Relaxed structures from a DFT study of Zn on Si's site next to interstitial H in Si (Fd-3m)

They can include metastable forms, forms that only their symmetry keeps from distorting, and reference structures, such as a clean host or a free molecule. Many lattices were held, and may come from another functional. Learned potentials proposed many of the starting structures, and made any amorphous part.

A supercell with the defect (1 H, 63 Si and 1 Zn atoms, charge -1), relaxed in r2SCAN:
65
Lattice="10.8884 0 0 0 0 10.8885 0 -10.8885 0" pbc="T T T"
Si 0.69 -10.203 0.679
Si 6.175 -10.181 0.72
Si 3.408 -7.505 0.676
Si 8.856 -7.47 0.682
Si 0.69 -4.765 0.669
Si 6.114 -4.76 0.684
Si 3.361 -2.036 0.719
Si 8.853 -2.04 0.681
Si 4.797 -8.839 2.048
Si 10.209 -8.845 2.038
Si 2.054 -6.125 2.03
Si 7.482 -6.119 2.045
Si 4.742 -3.387 2.033
Si 10.22 -3.403 2.037
Si 2.015 -0.693 2.066
Si 7.507 -0.666 2.05
Si 3.403 -10.203 3.392
Si 8.858 -10.216 3.415
Si 0.686 -7.484 3.396
Si 6.116 -7.479 3.414
Si 3.414 -4.762 3.392
Si 8.849 -4.757 3.402
Si 0.658 -2.035 3.425
Si 6.125 -2.038 3.39
Si 4.753 -6.127 4.746
Si 7.484 -8.851 4.763
Si 2.044 -8.844 4.761
Si 10.21 -6.125 4.761
Si 2.046 -3.401 4.752
Si 7.483 -3.395 4.76
Si 4.764 -0.678 4.753
Si 10.193 -0.684 4.781
Si 0.67 -10.216 6.114
Si 6.099 -10.193 6.129
Si 3.401 -7.468 6.113
Si 8.848 -7.495 6.125
Si 0.68 -4.756 6.121
Si 6.131 -4.804 6.089
Si 3.403 -2.039 6.119
Si 8.828 -2.033 6.142
Si 4.764 -3.465 7.422
Si 10.209 -8.852 7.488
Si 4.731 -8.826 7.477
Si 2.036 -6.119 7.487
Si 7.486 -6.14 7.488
Si 10.209 -3.396 7.488
Si 2.034 -0.665 7.466
Si 7.475 -0.647 7.494
Si 6.255 -2.226 8.717
Si 3.366 -10.179 8.796
Si 8.884 -4.804 8.844
Si 0.692 -2.04 8.845
Si 8.841 -10.195 8.872
Si 0.669 -7.48 8.854
Si 6.12 -7.501 8.852
Si 3.399 -4.761 8.856
H 5.234 -1.802 9.737
Si 2.036 -8.838 10.174
Si 7.492 -8.83 10.241
Si 4.765 -6.129 10.206
Si 10.225 -6.131 10.219
Si 7.55 -3.464 10.209
Si 2.048 -3.389 10.228
Si 10.218 -0.679 10.206
Zn 4.542 -0.402 10.429

A supercell with the defect (1 H, 63 Si and 1 Zn atoms, charge -1), relaxed in HSE06:
65
Lattice="10.8884 0 0 0 0 10.8885 0 -10.8885 0" pbc="T T T"
Si 0.691 -10.204 0.679
Si 6.186 -10.173 0.727
Si 3.409 -7.507 0.676
Si 8.858 -7.467 0.682
Si 0.691 -4.767 0.67
Si 6.115 -4.761 0.684
Si 3.356 -2.043 0.724
Si 8.854 -2.041 0.681
Si 4.8 -8.838 2.05
Si 10.21 -8.845 2.038
Si 2.055 -6.127 2.029
Si 7.483 -6.119 2.046
Si 4.742 -3.389 2.035
Si 10.221 -3.403 2.037
Si 2.014 -0.696 2.068
Si 7.511 -0.667 2.052
Si 3.402 -10.204 3.391
Si 8.859 -10.216 3.415
Si 0.685 -7.484 3.397
Si 6.116 -7.478 3.416
Si 3.413 -4.763 3.392
Si 8.849 -4.756 3.402
Si 0.655 -2.035 3.428
Si 6.125 -2.038 3.39
Si 4.753 -6.126 4.745
Si 7.485 -8.851 4.763
Si 2.044 -8.844 4.76
Si 10.21 -6.124 4.761
Si 2.046 -3.401 4.751
Si 7.483 -3.394 4.76
Si 4.764 -0.677 4.753
Si 10.191 -0.683 4.782
Si 0.668 -10.216 6.113
Si 6.098 -10.193 6.129
Si 3.4 -7.465 6.111
Si 8.848 -7.496 6.125
Si 0.679 -4.756 6.121
Si 6.131 -4.804 6.088
Si 3.403 -2.04 6.118
Si 8.825 -2.032 6.144
Si 4.764 -3.467 7.42
Si 10.209 -8.852 7.488
Si 4.731 -8.821 7.473
Si 2.036 -6.118 7.487
Si 7.487 -6.14 7.487
Si 10.209 -3.394 7.487
Si 2.031 -0.666 7.462
Si 7.473 -0.645 7.496
Si 6.255 -2.231 8.717
Si 3.358 -10.172 8.784
Si 8.885 -4.805 8.843
Si 0.692 -2.039 8.845
Si 8.841 -10.194 8.873
Si 0.668 -7.48 8.855
Si 6.119 -7.5 8.852
Si 3.398 -4.762 8.856
H 5.231 -1.828 9.74
Si 2.036 -8.838 10.172
Si 7.496 -8.824 10.24
Si 4.765 -6.128 10.206
Si 10.227 -6.13 10.219
Si 7.552 -3.467 10.209
Si 2.046 -3.391 10.228
Si 10.218 -0.679 10.206
Zn 4.545 -0.395 10.426

A supercell with the defect (1 H, 63 Si and 1 Zn atoms, charge -1), relaxed in PBEsol:
65
Lattice="10.8884 0 0 0 0 10.8885 0 -10.8885 0" pbc="T T T"
Si 0.691 -10.196 0.676
Si 6.183 -10.203 0.707
Si 3.414 -7.509 0.671
Si 8.855 -7.458 0.685
Si 0.699 -4.764 0.666
Si 6.113 -4.753 0.684
Si 3.373 -2.008 0.706
Si 8.86 -2.041 0.683
Si 4.804 -8.851 2.033
Si 10.208 -8.839 2.036
Si 2.06 -6.128 2.026
Si 7.481 -6.11 2.049
Si 4.739 -3.376 2.027
Si 10.227 -3.405 2.035
Si 2.015 -0.683 2.065
Si 7.518 -0.668 2.054
Si 3.404 -10.196 3.391
Si 8.865 -10.215 3.418
Si 0.686 -7.48 3.394
Si 6.12 -7.488 3.407
Si 3.418 -4.761 3.385
Si 8.85 -4.749 3.405
Si 0.661 -2.036 3.423
Si 6.126 -2.035 3.389
Si 4.757 -6.129 4.737
Si 2.051 -3.402 4.747
Si 7.487 -8.852 4.765
Si 2.044 -8.838 4.76
Si 10.21 -6.121 4.76
Si 7.482 -3.387 4.764
Si 4.765 -0.673 4.751
Si 10.19 -0.69 4.785
Si 0.668 -10.213 6.109
Si 6.093 -10.185 6.13
Si 3.395 -7.454 6.111
Si 8.848 -7.491 6.126
Si 6.132 -4.803 6.086
Si 0.675 -4.747 6.118
Si 3.403 -2.038 6.115
Si 8.81 -2.021 6.16
Si 4.766 -3.459 7.42
Si 10.209 -8.852 7.486
Si 4.723 -8.817 7.473
Si 2.032 -6.107 7.487
Si 7.485 -6.138 7.49
Si 10.204 -3.388 7.487
Si 2.031 -0.666 7.458
Si 7.453 -0.633 7.518
Si 3.378 -10.197 8.79
Si 8.888 -4.804 8.844
Si 6.223 -2.208 8.752
Si 0.692 -2.036 8.843
Si 8.84 -10.185 8.878
Si 0.677 -7.486 8.851
Si 6.117 -7.499 8.853
Si 3.398 -4.752 8.856
H 5.127 -1.981 9.846
Si 2.05 -8.848 10.168
Si 7.492 -8.82 10.246
Si 4.765 -6.122 10.205
Si 10.234 -6.133 10.217
Si 7.553 -3.46 10.21
Si 2.052 -3.378 10.23
Si 10.219 -0.675 10.206
Zn 4.614 -0.446 10.356

A supercell with the defect (1 H, 63 Si and 1 Zn atoms, charge -1), relaxed in RPBE:
65
Lattice="10.8884 0 0 0 0 10.8885 0 -10.8885 0" pbc="T T T"
Si 0.693 -10.201 0.677
Si 6.19 -10.179 0.723
Si 3.412 -7.508 0.672
Si 8.858 -7.465 0.683
Si 0.695 -4.764 0.668
Si 6.116 -4.76 0.684
Si 3.362 -2.032 0.718
Si 8.857 -2.041 0.68
Si 4.801 -8.841 2.045
Si 10.211 -8.844 2.037
Si 2.058 -6.128 2.027
Si 7.483 -6.118 2.048
Si 4.743 -3.385 2.031
Si 10.223 -3.404 2.036
Si 2.013 -0.693 2.068
Si 7.515 -0.669 2.053
Si 3.404 -10.201 3.39
Si 8.862 -10.216 3.416
Si 0.687 -7.482 3.394
Si 6.117 -7.48 3.415
Si 3.415 -4.761 3.388
Si 8.85 -4.754 3.403
Si 0.655 -2.035 3.427
Si 6.127 -2.037 3.389
Si 4.752 -6.125 4.743
Si 2.047 -3.401 4.749
Si 7.486 -8.851 4.763
Si 2.045 -8.843 4.76
Si 10.21 -6.123 4.76
Si 7.483 -3.392 4.762
Si 4.765 -0.676 4.751
Si 10.188 -0.687 4.786
Si 0.669 -10.215 6.111
Si 6.097 -10.19 6.129
Si 3.398 -7.462 6.11
Si 8.849 -7.494 6.124
Si 0.679 -4.753 6.119
Si 6.132 -4.804 6.087
Si 3.404 -2.04 6.115
Si 8.817 -2.028 6.153
Si 4.764 -3.464 7.419
Si 10.208 -8.853 7.487
Si 4.73 -8.819 7.472
Si 2.033 -6.117 7.487
Si 7.487 -6.14 7.488
Si 10.208 -3.393 7.487
Si 2.031 -0.669 7.458
Si 7.462 -0.642 7.508
Si 6.239 -2.223 8.734
Si 3.363 -10.178 8.78
Si 8.887 -4.805 8.842
Si 0.693 -2.038 8.844
Si 8.841 -10.192 8.875
Si 0.669 -7.481 8.853
Si 6.119 -7.5 8.852
Si 3.398 -4.76 8.853
H 5.189 -1.884 9.787
Si 2.04 -8.841 10.169
Si 7.495 -8.822 10.241
Si 4.766 -6.126 10.205
Si 10.229 -6.13 10.22
Si 7.553 -3.465 10.209
Si 2.05 -3.388 10.227
Si 10.22 -0.678 10.206
Zn 4.558 -0.397 10.414
